Relaxed structures: Al0.5Ga0.5As/GaAs0.8125Sb0.1875 on GaAs(001)

Each layer is strained to the substrate's lattice, and an alloy is one quasirandom cell.

A superlattice of the two layers (Al12As44Ga36Sb4), relaxed in r2SCAN:
96
Lattice="7.9917 0 0 0 7.9917 0 0 0 34.4354" pbc="T T T"
Al 0.001 0.004 0.69
Ga 3.997 0.085 0.738
Ga 3.996 3.911 0.738
Ga 0 3.995 0.684
As 1.985 0.019 2.134
As 6.008 0.023 2.134
As 1.985 3.978 2.134
As 6.007 3.975 2.133
Al 2.002 5.993 3.529
Ga 5.987 5.993 3.531
Al 1.98 1.999 3.569
Al 6.011 1.999 3.575
As 0.001 1.997 5.001
As 3.995 1.996 4.967
As 0.002 5.995 4.954
As 3.993 5.997 4.959
Al 0 4.008 6.389
Ga 3.998 4 6.385
Al -0.001 7.98 6.395
Al 3.997 7.99 6.389
As 1.998 3.998 7.805
As 5.994 3.999 7.806
As 2 7.99 7.806
As 5.993 7.989 7.807
Al 1.998 1.999 9.222
Ga 5.992 2 9.228
Ga 2 5.991 9.227
Ga 5.991 5.992 9.229
As 0.002 1.996 10.643
As 3.993 1.998 10.642
As 0 5.996 10.643
As 3.996 5.994 10.642
Al 7.99 -0.001 12.062
Ga 3.998 4 12.057
Ga 7.99 3.998 12.058
Ga 3.999 7.988 12.058
As 2.001 3.999 13.478
As 5.992 3.998 13.48
As 1.998 7.988 13.477
As 5.993 7.988 13.479
Al 2.01 1.997 14.885
Al 5.981 1.996 14.89
Al 2 5.994 14.897
Ga 5.994 5.993 14.906
As 0 1.998 16.273
As 3.995 1.999 16.317
As 0.004 5.993 16.324
As 3.993 5.992 16.322
Ga 3.997 0 17.74
Ga 7.99 0.026 17.717
Ga 3.997 3.995 17.741
Ga 7.99 3.969 17.717
As 1.987 0.02 19.145
As 6.005 0.021 19.147
As 1.987 3.975 19.146
As 6.005 3.974 19.147
Ga 1.922 5.993 20.518
Ga 6.07 5.994 20.518
Ga 2.006 1.997 20.606
Ga 5.986 1.998 20.607
As 0 1.998 22.008
As 0 5.994 22
As 3.996 1.998 22.064
Sb 3.996 5.993 22.052
Ga 0 0.002 23.421
Ga 0 3.994 23.421
Ga 3.996 0.083 23.576
Ga 3.996 3.912 23.576
As 1.943 0.014 24.916
As 6.049 0.014 24.916
As 1.943 3.982 24.916
As 6.049 3.981 24.916
Ga 1.893 1.998 26.343
Ga 6.099 1.998 26.343
Ga 1.91 5.994 26.327
Ga 6.082 5.994 26.327
As 0 1.997 27.848
As 0 5.994 27.846
Sb 3.996 1.998 27.86
Sb 3.996 5.994 27.864
Ga 0 0.014 29.276
Ga 0 3.981 29.275
Ga 3.996 0.001 29.484
Ga 3.996 3.995 29.482
As 1.937 0.017 30.794
As 6.054 0.017 30.794
As 1.938 3.979 30.792
As 6.053 3.979 30.792
Ga 1.883 5.992 32.171
Ga 6.109 5.992 32.171
Ga 1.966 2 32.253
Ga 6.024 2 32.252
As 3.996 1.998 33.66
As 7.99 1.996 33.707
As 0 5.998 33.703
Sb 3.996 5.993 33.652
